Relaxed structures from a DFT study of the reaction Si-C + H2S → Si-SH + H-C of one molecule with one Si-C bond in hydrogenated amorphous silicon carbonitride (SiCN:H) with 39% H (modelled as Si36N22C28H54)

They can include metastable forms, forms that only their symmetry keeps from distorting, and reference structures, such as a clean host or a free molecule. Many lattices were held, and may come from another functional. Learned potentials proposed many of the starting structures, and made any amorphous part.

A cell of the film with the gas or its products, at a minimum along the reaction's path (28 C, 56 H, 22 N, 1 S and 36 Si atoms), relaxed in r2SCAN+rVV10:
143
Lattice="11.5693 0.2679 -0.4327 0.2692 11.4984 0.0281 -0.4302 0.0328 11.6362" pbc="T T T"
C 7.814 11.152 0.069
H 8.211 3.488 0.232
Si 8.755 1.073 0.266
N 4.898 3.073 0.344
C 5.301 6.98 0.279
H 0.334 3.546 0.521
H 0.422 5.441 0.565
C 0.122 2.501 0.732
H 11.357 8.536 0.687
H 3.499 9.824 0.655
C 7.952 2.684 0.941
Si 3.35 3.762 0.9
Si 3.602 6.873 1.03
H 4.725 10.905 1.031
Si 1.703 1.592 1.144
H 10.957 2.793 1.102
H 6.05 6.939 1.076
C 0.667 8.924 1.084
Si 0.287 10.754 1.149
C 4.992 0.341 1.192
H 8.266 7.841 1.196
C 10.107 0.38 1.506
Si 6.211 3.161 1.508
H 10.65 1.274 1.842
Si 6.917 11.108 1.773
N 1.723 11.503 1.798
H 8.519 2.933 1.857
H 6.367 4.598 1.884
C 3.299 5.279 1.916
H 8.034 6.064 1.936
C 2.842 2.487 2.225
S 8.745 7.162 2.253
H 4.011 8.994 2.256
H 11.518 6.942 2.371
C 3.41 8.096 2.446
H 4.219 5.132 2.511
Si 4.248 1.327 2.56
Si 1.597 8.512 2.665
N 6.22 9.858 2.806
N 7.728 0.451 2.916
N 5.655 2.297 2.931
H 6.803 9.055 3.055
H 9.57 9.858 3.248
Si 9.623 11.345 3.181
C 0.861 6.957 3.336
Si 2.059 5.545 3.388
Si 2.055 11.394 3.477
H 5.573 6.813 3.614
N 1.399 9.839 3.777
C 3.589 0.149 3.865
Si 2.024 2.719 3.864
N 1.079 4.171 3.865
Si 6.811 1.508 3.95
Si 4.242 7.378 3.993
N 0.977 1.324 4.094
Si 5.283 10.439 4.2
H 7.202 3.685 4.282
H 0.577 7.088 4.391
N 7.661 2.834 4.608
H 10.701 5.78 4.631
N 3.283 5.971 4.606
N 10.206 0.29 4.72
H 1.12 9.552 4.702
Si 11.312 1.643 4.856
N 10.436 3.145 4.868
H 5.389 4.468 4.942
C 5.849 0.443 5.121
C 4.689 8.858 5.127
Si -0.082 4.276 5.199
H 9.476 8.707 5.195
Si 4.1 1.122 5.424
C 3.165 2.832 5.4
Si 4.003 4.591 5.462
H 8.513 5.656 5.492
Si 8.895 3.195 5.743
H 3.811 9.15 5.722
H 5.457 8.519 5.84
H 8.282 9.816 5.886
H 6.453 0.283 6.022
C 9.276 9.377 6.038
H 1.471 10.202 6.191
Si 10.596 10.688 6.185
C 8.598 4.944 6.321
H 0.737 8.578 6.272
N 0.874 4.268 6.647
C 0.734 9.582 6.722
N 0.673 1.504 6.758
Si 1.842 2.835 6.833
H 1.429 5.116 6.779
N 3.75 0.344 6.913
H 7.656 4.973 6.882
H 9.245 8.769 6.948
H 9.396 5.294 6.986
H 4.439 10.913 6.97
N 8.472 2.167 7.138
N 4.007 4.997 7.141
H 7.512 2.512 7.285
H 4.117 5.971 7.404
H 5.436 2.958 7.935
H 7.124 11.064 7.92
C 10.57 11.56 7.875
Si 0.27 0.897 8.312
Si 4.256 3.785 8.348
H 2.827 8.703 8.27
Si 8.751 0.985 8.377
C 2.753 2.672 8.446
Si 1.607 9.562 8.37
Si 3.234 0.836 8.462
H 0.638 6.12 8.69
N 7.695 11.393 8.694
H 11.155 5.058 8.772
C 1.991 11.322 8.856
H 9.216 8.675 9.141
H 10.774 6.744 9.217
H 5.516 1.169 9.287
Si 10.848 10.413 9.399
N 0.125 2.225 9.49
C 0.014 5.751 9.509
H 4.587 4.456 9.62
N 0.558 8.944 9.638
C 4.609 0.759 9.737
H 6.6 9.337 9.821
C 9.346 9.423 9.939
H 8.455 2.717 10.045
Si 1.722 2.752 10.016
H 5.105 11.198 9.964
C 8.934 1.73 10.137
Si 7.718 10.294 10.075
Si 10.736 1.891 10.404
H 3.514 9.516 10.601
Si 1.847 11.322 10.686
H 9.614 8.859 10.838
N 1.939 4.13 11.08
Si 0.98 5.585 11.079
C -0.015 11.347 11.052
H 6.283 0.231 11.203
C 2.251 1.435 11.22
H 5.05 6.183 11.221
Si 1.304 8.576 11.201
C 2.695 9.783 11.279
Si 4.088 1.455 11.398
N 1.936 6.986 11.405
H 5.008 7.953 11.372

A cell of the film with the gas or its products, at a minimum along the reaction's path (28 C, 56 H, 22 N, 1 S and 36 Si atoms), relaxed in r2SCAN+rVV10:
143
Lattice="11.5693 0.2679 -0.4327 0.2692 11.4984 0.0281 -0.4302 0.0328 11.6362" pbc="T T T"
H 6.973 11.297 -0.213
Si 4.596 1.218 -0.112
H 8.372 10.317 0.047
Si 8.77 1.076 0.104
H 8.125 3.422 0.316
C 5.257 6.865 0.299
N 4.967 2.869 0.47
H 0.445 3.493 0.612
H 0.442 5.305 0.562
H 7.227 8.473 0.626
H 11.256 8.519 0.658
H 3.422 9.746 0.717
C 0.216 2.448 0.798
C 7.954 2.558 0.979
Si 3.439 3.636 0.992
H 6.047 6.728 1.043
Si 3.58 6.804 1.1
C 0.596 8.87 1.083
H 4.766 10.629 1.101
Si 1.759 1.494 1.208
H 11.043 2.739 1.161
Si 0.25 10.707 1.162
C 5.376 11.508 1.334
C 10.05 0.347 1.475
S 8.097 8.844 1.581
Si 6.258 2.964 1.656
H 10.579 1.259 1.785
N 1.701 11.415 1.844
H 8.598 2.758 1.854
C 3.349 5.187 1.975
H 6.365 4.387 2.085
C 2.933 2.338 2.296
H 11.484 6.811 2.338
Si 6.864 10.577 2.254
H 3.944 8.928 2.357
C 3.343 8.027 2.522
H 4.261 5.114 2.592
Si 4.296 1.092 2.653
Si 1.514 8.439 2.67
N 5.719 2.026 3.036
Si 9.706 11.241 3.203
N 7.992 11.584 3.152
C 0.819 6.85 3.306
N 5.946 9.608 3.32
H 9.901 9.776 3.262
Si 2.059 5.457 3.391
H 6.364 8.702 3.504
Si 1.989 11.312 3.536
N 1.116 4.073 3.838
N 1.301 9.759 3.796
Si 2.059 2.622 3.9
H 5.48 6.875 3.865
C 3.768 11.559 4.028
Si 6.827 1.225 4.099
N 0.962 1.269 4.121
Si 4.091 7.354 4.151
H 0.525 6.974 4.358
H 10.777 5.762 4.596
Si 5.034 10.314 4.573
H 6.96 3.277 4.725
N 3.199 5.893 4.676
H 0.99 9.468 4.71
N 10.219 0.287 4.751
N 7.676 2.541 4.784
N 10.457 3.152 4.771
Si 11.31 1.643 4.88
H 5.344 4.418 4.868
H 8.368 5.585 4.911
H 9.275 8.973 5.054
Si -0.038 4.243 5.157
C 5.762 0.301 5.289
C 4.326 8.763 5.43
Si 4.063 1.092 5.517
C 3.165 2.79 5.454
Si 3.991 4.532 5.487
Si 8.948 3.269 5.671
C 8.465 5.059 5.866
H 3.382 8.983 5.94
C 9.324 9.365 6.075
H 5.019 8.383 6.199
H 1.505 10.169 6.206
Si 10.626 10.696 6.215
H 6.608 11.634 6.229
H 0.741 8.561 6.308
H 7.492 5.09 6.373
H 8.333 9.739 6.351
H 9.175 5.619 6.486
N 0.889 4.252 6.635
H 9.577 8.523 6.728
C 0.76 9.569 6.748
N 0.684 1.523 6.784
H 1.409 5.121 6.77
Si 1.86 2.829 6.88
N 3.724 0.306 7.001
H 4.421 10.88 7.065
N 4.102 4.925 7.163
N 9.028 2.664 7.303
H 4.217 5.896 7.437
H 5.488 2.838 7.903
H 9.54 3.361 7.854
C 10.634 11.607 7.877
H 6.662 0.748 7.954
N 7.534 0.245 8.114
Si 0.339 0.887 8.335
Si 8.929 1.252 8.295
H 2.821 8.642 8.33
Si 4.347 3.694 8.356
Si 1.617 9.523 8.405
Si 3.258 0.799 8.548
C 2.805 2.64 8.494
H 11.319 4.968 8.715
H 0.805 6.062 8.74
H 9.284 8.763 8.716
C 2.018 11.276 8.905
H 6.514 9.672 9.108
H 10.89 6.633 9.201
H 5.536 1.207 9.435
Si 10.839 10.424 9.354
Si 7.692 10.543 9.406
C 0.145 5.653 9.511
C 9.23 9.508 9.518
N 0.243 2.194 9.551
H 4.733 4.337 9.631
N 0.537 8.915 9.655
C 4.651 0.685 9.809
H 5.194 11.125 9.926
C 9.047 1.902 10.101
Si 1.836 2.684 10.094
H 8.657 2.931 10.074
Si 10.825 1.891 10.446
H 9.178 8.951 10.463
H 3.49 9.427 10.674
Si 1.841 11.249 10.727
Si 1.042 5.479 11.121
C 7.578 11.213 11.124
C -0.033 11.312 11.07
N 2.047 4.047 11.165
H 4.9 6.082 11.204
Si 1.255 8.509 11.226
C 2.322 1.316 11.297
C 2.654 9.699 11.328
H 4.991 7.84 11.4
N 1.912 6.924 11.477

A cell of the film after the reaction (28 C, 56 H, 22 N, 1 S and 36 Si atoms), relaxed in r2SCAN+rVV10:
143
Lattice="11.5693 0.2679 -0.4327 0.2692 11.4984 0.0281 -0.4302 0.0328 11.6362" pbc="T T T"
Si 4.606 1.229 -0.116
H 7.035 11.179 -0.148
H 8.572 10.343 0.001
Si 8.785 1.102 0.103
C 5.255 6.85 0.247
H 8.13 3.443 0.305
N 4.973 2.884 0.46
H 0.443 3.497 0.618
H 11.262 8.527 0.649
H 3.433 9.751 0.698
C 0.221 2.449 0.791
H 0.563 5.303 0.771
C 7.96 2.58 0.97
Si 3.448 3.646 0.987
H 6.063 6.661 0.959
Si 3.593 6.815 1.07
C 0.604 8.877 1.069
H 4.775 10.644 1.094
Si 1.77 1.502 1.199
H 11.047 2.729 1.152
Si 0.261 10.717 1.152
S 7.911 8.902 1.295
C 5.381 11.526 1.33
C 10.063 0.359 1.466
Si 6.262 2.983 1.645
H 10.598 1.26 1.797
H 8.603 2.78 1.846
N 1.714 11.422 1.836
C 3.358 5.203 1.964
H 6.371 4.406 2.074
Si 6.872 10.597 2.227
C 2.939 2.35 2.289
H 3.934 8.958 2.338
H 11.489 6.832 2.361
H 7.799 8.141 2.403
C 3.359 8.039 2.504
Si 4.303 1.105 2.648
H 4.276 5.138 2.575
Si 1.525 8.451 2.656
N 5.724 2.047 3.026
N 7.998 11.616 3.115
H 5.994 8.639 3.187
Si 9.706 11.242 3.188
C 0.836 6.866 3.309
H 9.908 9.782 3.261
Si 2.069 5.466 3.378
N 6.067 9.628 3.383
Si 2.003 11.322 3.529
N 1.128 4.085 3.836
H 5.485 6.901 3.838
N 1.317 9.767 3.785
Si 2.069 2.631 3.894
C 3.783 11.566 4.024
Si 6.84 1.244 4.077
N 0.971 1.279 4.113
Si 4.088 7.361 4.144
H 0.566 7 4.366
H 10.796 5.78 4.596
Si 5.069 10.321 4.568
N 10.221 0.305 4.739
H 6.97 3.294 4.716
N 3.212 5.9 4.666
H 1.003 9.473 4.697
N 7.687 2.559 4.771
N 10.471 3.171 4.771
Si 11.318 1.656 4.872
H 5.359 4.431 4.855
H 8.384 5.606 4.909
H 9.206 9.053 5.034
Si -0.021 4.259 5.158
C 5.782 0.314 5.27
C 3.179 2.799 5.447
C 4.332 8.775 5.41
Si 4.08 1.1 5.51
Si 4.008 4.538 5.478
Si 8.958 3.283 5.662
C 8.476 5.074 5.862
H 3.384 9.009 5.907
C 9.318 9.39 6.068
H 5.014 8.39 6.185
H 1.507 10.189 6.19
Si 10.629 10.713 6.202
H 6.638 11.646 6.204
H 0.746 8.579 6.291
H 7.502 5.105 6.367
H 8.345 9.752 6.414
H 9.186 5.629 6.488
N 0.915 4.276 6.635
H 1.462 5.136 6.732
H 9.602 8.514 6.662
C 0.764 9.587 6.733
N 0.695 1.541 6.776
Si 1.876 2.842 6.876
N 3.763 0.321 7.003
H 4.491 10.909 7.074
N 4.119 4.933 7.154
N 9.043 2.677 7.293
H 4.237 5.904 7.427
H 9.598 3.353 7.829
H 6.666 0.762 7.946
H 5.503 2.851 7.908
C 10.644 11.622 7.866
N 7.539 0.265 8.117
Si 0.352 0.9 8.325
Si 8.937 1.267 8.287
H 2.829 8.653 8.307
Si 4.36 3.707 8.354
Si 1.627 9.534 8.387
Si 3.278 0.809 8.546
C 2.82 2.649 8.491
H 9.293 8.8 8.641
H 0.412 5.42 8.781
C 2.031 11.287 8.892
H 6.513 9.694 9.102
H 10.955 6.788 9.285
Si 10.848 10.433 9.336
H 5.556 1.216 9.439
H 10.715 5.024 9.374
Si 7.7 10.548 9.393
N 0.253 2.205 9.542
C 9.238 9.511 9.473
H 4.738 4.357 9.626
N 0.545 8.922 9.635
C -0.103 5.552 9.737
C 4.672 0.693 9.811
H 5.215 11.134 9.937
C 9.057 1.917 10.094
Si 1.843 2.696 10.089
H 8.675 2.949 10.065
Si 10.836 1.897 10.435
H 9.184 8.911 10.391
H 3.498 9.427 10.657
Si 1.852 11.256 10.714
H 4.843 6.082 11.132
C 7.631 11.199 11.133
C -0.024 11.317 11.057
N 2.044 4.052 11.169
Si 1.019 5.469 11.209
Si 1.26 8.513 11.206
C 2.331 1.322 11.287
C 2.662 9.702 11.311
H 5.042 7.828 11.38
N 1.908 6.926 11.453

A cell of the film after the gas was taken out (28 C, 54 H, 22 N and 36 Si atoms), relaxed in r2SCAN+rVV10:
140
Lattice="11.5693 0.2679 -0.4327 0.2692 11.4984 0.0281 -0.4302 0.0328 11.6362" pbc="T T T"
C 7.811 11.157 0.065
H 8.208 3.488 0.233
Si 8.754 1.074 0.266
N 4.898 3.072 0.346
C 5.313 6.98 0.285
H 0.336 3.545 0.52
H 0.428 5.443 0.559
C 0.123 2.5 0.731
H 11.356 8.542 0.677
H 3.5 9.824 0.656
C 7.952 2.684 0.942
Si 3.352 3.761 0.9
Si 3.611 6.872 1.031
H 4.723 10.904 1.031
Si 1.704 1.592 1.143
H 10.957 2.791 1.101
H 6.076 6.933 1.069
C 0.669 8.925 1.08
Si 0.287 10.755 1.148
C 4.99 0.34 1.192
C 10.106 0.378 1.506
Si 6.213 3.167 1.511
H 10.649 1.273 1.843
Si 6.917 11.109 1.768
N 1.723 11.502 1.797
H 8.518 2.936 1.857
H 6.365 4.6 1.889
C 3.298 5.279 1.916
C 2.841 2.488 2.225
H 4.004 8.995 2.26
H 11.505 6.941 2.37
C 3.406 8.095 2.447
H 4.216 5.13 2.513
Si 4.248 1.327 2.559
Si 1.593 8.512 2.663
N 6.215 9.859 2.804
N 7.727 0.446 2.916
N 5.655 2.295 2.931
H 6.801 9.064 3.063
H 9.568 9.852 3.247
Si 9.621 11.34 3.179
C 0.849 6.957 3.333
Si 2.054 5.544 3.384
Si 2.053 11.394 3.477
H 5.568 6.815 3.619
N 1.397 9.838 3.776
C 3.587 0.149 3.865
Si 6.81 1.505 3.949
Si 2.022 2.718 3.863
N 1.076 4.17 3.865
Si 4.235 7.38 3.996
N 0.975 1.323 4.093
Si 5.279 10.441 4.2
H 7.214 3.681 4.269
H 0.572 7.087 4.389
N 7.66 2.83 4.61
H 10.701 5.778 4.639
N 3.275 5.973 4.606
N 10.206 0.287 4.719
H 1.119 9.551 4.701
Si 11.311 1.64 4.856
N 10.435 3.143 4.869
H 5.384 4.471 4.938
C 5.848 0.441 5.121
C 4.685 8.86 5.128
Si -0.083 4.273 5.2
H 9.478 8.707 5.206
Si 4.099 1.123 5.424
C 3.163 2.832 5.399
Si 3.998 4.592 5.46
H 8.51 5.651 5.496
Si 8.893 3.192 5.745
H 3.807 9.154 5.722
H 5.451 8.52 5.843
H 8.282 9.817 5.894
H 6.451 0.282 6.022
C 9.275 9.378 6.047
H 1.471 10.2 6.19
Si 10.597 10.689 6.187
C 8.597 4.939 6.325
H 0.736 8.577 6.273
N 0.874 4.266 6.647
C 0.734 9.581 6.722
N 0.673 1.502 6.757
Si 1.841 2.833 6.833
H 1.429 5.114 6.779
N 3.75 0.345 6.913
H 7.655 4.968 6.887
H 9.394 5.291 6.99
H 9.245 8.771 6.958
H 4.441 10.915 6.971
N 8.471 2.163 7.138
N 4.004 4.998 7.139
H 7.51 2.507 7.284
H 4.114 5.972 7.404
H 5.436 2.96 7.932
H 7.122 11.065 7.921
C 10.571 11.56 7.876
Si 0.271 0.897 8.312
Si 4.255 3.786 8.346
H 2.828 8.703 8.269
Si 8.751 0.984 8.378
C 2.753 2.672 8.445
Si 1.608 9.562 8.37
Si 3.235 0.837 8.462
H 0.648 6.121 8.685
N 7.695 11.392 8.694
H 11.164 5.06 8.768
C 1.992 11.322 8.856
H 9.214 8.676 9.142
H 10.784 6.746 9.211
H 5.517 1.171 9.287
Si 10.848 10.412 9.4
N 0.126 2.225 9.49
C 0.023 5.753 9.504
H 4.587 4.457 9.618
N 0.56 8.943 9.638
C 4.61 0.76 9.737
H 6.597 9.339 9.818
C 9.345 9.425 9.938
H 8.456 2.718 10.044
Si 1.723 2.751 10.015
H 5.106 11.2 9.963
C 8.935 1.731 10.136
Si 7.716 10.294 10.076
Si 10.736 1.891 10.402
H 3.518 9.518 10.602
Si 1.848 11.323 10.686
H 9.607 8.861 10.839
N 1.942 4.129 11.079
Si 0.989 5.587 11.075
C -0.014 11.347 11.05
H 6.284 0.241 11.2
C 2.252 1.435 11.22
H 5.056 6.186 11.223
Si 1.308 8.576 11.199
C 2.697 9.784 11.278
Si 4.088 1.455 11.399
N 1.946 6.987 11.404
H 5.017 7.954 11.378

A cell of the film with the gas or its products, at a minimum along the reaction's path (28 C, 56 H, 22 N, 1 S and 36 Si atoms), relaxed in r2SCAN+rVV10:
143
Lattice="11.5693 0.2679 -0.4327 0.2692 11.4984 0.0281 -0.4302 0.0328 11.6362" pbc="T T T"
H 5.553 7.93 -0.153
C 7.88 11.137 0.08
H 8.271 3.472 0.239
Si 8.819 1.06 0.276
C 5.365 6.948 0.297
N 4.962 3.06 0.357
H 0.397 3.532 0.532
H 0.494 5.424 0.583
C 0.186 2.487 0.743
H 11.427 8.523 0.678
H 3.568 9.81 0.666
H 8.071 7.89 0.829
C 8.016 2.668 0.95
Si 3.415 3.748 0.912
Si 3.665 6.856 1.042
H 4.791 10.892 1.043
H 11.021 2.779 1.112
H 6.107 6.781 1.084
C 0.737 8.912 1.089
C 5.058 0.328 1.204
Si 1.768 1.579 1.155
Si 0.354 10.74 1.158
C 10.171 0.364 1.517
Si 6.277 3.154 1.521
S 8.893 7.238 1.67
Si 6.984 11.097 1.784
N 1.787 11.49 1.809
H 10.719 1.257 1.85
H 8.586 2.923 1.861
H 6.436 4.584 1.902
C 3.36 5.264 1.93
C 2.906 2.474 2.238
H 9.366 8.389 2.191
H 11.591 6.914 2.348
H 4.07 8.981 2.268
H 4.281 5.12 2.523
C 3.472 8.081 2.457
Si 4.314 1.315 2.572
Si 1.66 8.499 2.671
N 6.284 9.846 2.817
N 7.792 0.437 2.93
N 5.721 2.282 2.943
H 6.847 9.026 3.052
Si 9.689 11.348 3.198
C 0.916 6.942 3.338
H 9.641 9.859 3.287
Si 2.121 5.531 3.4
Si 2.12 11.381 3.488
H 5.637 6.802 3.624
N 1.462 9.825 3.786
C 3.654 0.136 3.877
Si 2.089 2.707 3.876
N 1.142 4.158 3.878
Si 6.873 1.498 3.966
Si 4.305 7.365 4.004
N 1.042 1.311 4.106
H 7.355 3.674 4.211
Si 5.347 10.427 4.213
H 0.614 7.068 4.387
N 7.728 2.82 4.626
H 10.766 5.769 4.65
N 3.343 5.962 4.619
N 10.273 0.283 4.734
H 1.21 9.531 4.717
Si 11.38 1.634 4.87
N 10.502 3.135 4.884
H 5.453 4.456 4.951
C 5.914 0.43 5.134
C 4.754 8.846 5.137
Si -0.017 4.264 5.214
H 9.579 8.667 5.231
Si 4.164 1.111 5.436
C 3.229 2.82 5.412
Si 4.068 4.58 5.473
H 8.583 5.638 5.526
H 3.878 9.138 5.735
Si 8.96 3.178 5.762
H 5.523 8.504 5.849
H 8.36 9.794 5.846
H 6.515 0.27 6.037
C 9.349 9.363 6.045
H 1.54 10.198 6.202
Si 10.666 10.678 6.196
H 0.809 8.571 6.279
C 8.672 4.923 6.351
N 0.94 4.257 6.662
C 0.805 9.574 6.731
N 0.741 1.493 6.771
Si 1.909 2.825 6.846
H 1.495 5.105 6.796
N 3.814 0.333 6.924
H 7.733 4.952 6.918
H 9.475 5.268 7.014
H 9.289 8.781 6.971
H 4.506 10.903 6.984
N 8.529 2.139 7.144
N 4.071 4.986 7.152
H 7.566 2.478 7.285
H 4.181 5.96 7.416
H 5.502 2.947 7.944
H 7.208 11.024 7.927
C 10.638 11.546 7.886
Si 0.338 0.885 8.324
H 2.898 8.694 8.277
Si 8.815 0.966 8.388
Si 4.322 3.774 8.359
Si 1.677 9.551 8.38
Si 3.301 0.826 8.474
C 2.82 2.661 8.459
H 0.689 6.109 8.705
N 7.762 11.369 8.706
H 11.212 5.044 8.792
C 2.059 11.311 8.868
H 9.288 8.662 9.15
H 10.831 6.728 9.243
H 5.584 1.157 9.299
Si 10.917 10.398 9.41
N 0.191 2.212 9.502
C 0.071 5.738 9.527
H 4.655 4.444 9.632
N 0.629 8.931 9.647
C 4.676 0.748 9.749
H 6.676 9.31 9.847
Si 1.788 2.739 10.028
C 9.419 9.407 9.95
H 5.171 11.187 9.975
C 8.999 1.714 10.146
H 8.519 2.701 10.054
Si 7.791 10.274 10.091
Si 10.801 1.878 10.414
H 3.587 9.505 10.611
Si 1.916 11.31 10.698
H 9.683 8.836 10.846
N 2.005 4.117 11.091
Si 1.045 5.571 11.093
C 0.052 11.334 11.062
H 6.348 0.212 11.213
C 2.317 1.422 11.232
H 5.069 6.214 11.161
Si 1.375 8.564 11.209
C 2.766 9.77 11.288
Si 4.154 1.444 11.41
N 2.002 6.973 11.416

A cell of the film with the gas or its products, at a minimum along the reaction's path (28 C, 56 H, 22 N, 1 S and 36 Si atoms), relaxed in r2SCAN+rVV10:
143
Lattice="11.5693 0.2679 -0.4327 0.2692 11.4984 0.0281 -0.4302 0.0328 11.6362" pbc="T T T"
C 7.892 11.133 0.088
H 8.286 3.47 0.247
Si 8.833 1.054 0.284
C 5.377 6.959 0.299
N 4.975 3.055 0.362
H 0.413 3.528 0.536
H 0.479 5.426 0.539
C 0.2 2.483 0.748
H 11.433 8.52 0.704
H 3.577 9.807 0.675
Si 3.426 3.743 0.917
C 8.029 2.667 0.958
Si 3.678 6.853 1.049
H 4.802 10.887 1.05
H 11.034 2.777 1.118
H 6.124 6.888 1.095
C 0.744 8.907 1.102
C 5.069 0.323 1.21
Si 1.78 1.574 1.162
H 8.292 7.785 1.202
Si 0.364 10.736 1.167
C 10.184 0.363 1.524
Si 6.288 3.143 1.526
Si 6.995 11.09 1.791
N 1.8 11.485 1.816
H 10.727 1.257 1.86
H 8.597 2.917 1.873
H 6.443 4.58 1.902
C 3.375 5.26 1.935
H 8.102 6.031 2.01
C 2.919 2.469 2.243
S 8.813 7.146 2.264
H 4.085 8.975 2.276
H 11.593 6.923 2.383
H 4.293 5.112 2.53
C 3.485 8.077 2.465
Si 4.325 1.308 2.578
Si 1.672 8.493 2.684
N 6.298 9.84 2.824
N 7.805 0.434 2.934
N 5.732 2.279 2.949
H 6.882 9.037 3.072
Si 9.699 11.325 3.199
H 9.645 9.838 3.263
Si 2.133 5.526 3.405
C 0.934 6.938 3.352
Si 2.132 11.375 3.495
H 5.647 6.792 3.632
N 1.475 9.82 3.795
C 3.666 0.13 3.882
Si 2.1 2.7 3.881
N 1.154 4.151 3.88
Si 6.888 1.491 3.968
Si 4.317 7.359 4.012
N 1.054 1.304 4.112
Si 5.36 10.42 4.218
H 7.267 3.668 4.314
H 0.647 7.067 4.405
N 7.735 2.818 4.628
H 10.773 5.756 4.648
N 3.356 5.953 4.624
N 10.283 0.268 4.738
H 1.19 9.535 4.719
Si 11.389 1.621 4.874
N 10.51 3.122 4.884
H 5.464 4.452 4.96
C 5.926 0.424 5.138
C 4.768 8.839 5.144
Si -0.008 4.253 5.213
H 9.541 8.695 5.21
Si 4.177 1.103 5.441
C 3.241 2.813 5.417
Si 4.076 4.573 5.48
H 8.595 5.638 5.538
H 3.892 9.131 5.742
Si 8.972 3.172 5.763
H 5.538 8.499 5.855
H 8.356 9.803 5.918
H 6.53 0.264 6.039
C 9.35 9.361 6.06
H 1.548 10.178 6.208
Si 10.673 10.667 6.205
H 0.812 8.555 6.293
C 8.683 4.915 6.358
N 0.948 4.245 6.66
C 0.811 9.56 6.741
N 0.751 1.483 6.775
Si 1.918 2.815 6.849
H 1.5 5.095 6.796
N 3.829 0.326 6.931
H 7.746 4.942 6.927
H 9.487 5.255 7.021
H 9.323 8.746 6.966
H 4.52 10.896 6.989
N 8.544 2.135 7.149
N 4.08 4.979 7.159
H 7.578 2.467 7.284
H 4.198 5.953 7.422
H 7.194 11.046 7.943
C 10.648 11.539 7.894
H 5.513 2.941 7.951
Si 0.348 0.877 8.33
H 2.904 8.683 8.289
Si 8.827 0.962 8.395
Si 4.332 3.767 8.364
Si 1.685 9.543 8.389
Si 3.312 0.818 8.479
C 2.829 2.654 8.462
H 11.3 5.052 8.718
H 0.789 6.131 8.69
N 7.773 11.369 8.714
C 2.069 11.303 8.874
H 10.892 6.728 9.174
H 9.296 8.653 9.165
H 5.594 1.153 9.305
Si 10.926 10.393 9.419
N 0.202 2.207 9.507
C 0.141 5.743 9.482
H 4.663 4.437 9.637
N 0.637 8.926 9.658
C 4.687 0.742 9.755
H 6.678 9.314 9.845
Si 1.799 2.733 10.033
C 9.425 9.404 9.96
H 5.184 11.181 9.981
H 8.531 2.697 10.06
Si 7.796 10.272 10.096
C 9.011 1.71 10.154
Si 10.813 1.873 10.421
H 3.592 9.497 10.62
Si 1.925 11.304 10.704
H 9.694 8.842 10.861
N 2.018 4.112 11.095
Si 1.063 5.569 11.077
C 0.062 11.329 11.07
H 6.361 0.212 11.221
C 2.328 1.417 11.238
H 5.116 6.177 11.221
Si 1.382 8.559 11.221
C 2.773 9.765 11.298
Si 4.165 1.437 11.416
N 2.014 6.969 11.425
H 5.096 7.944 11.416
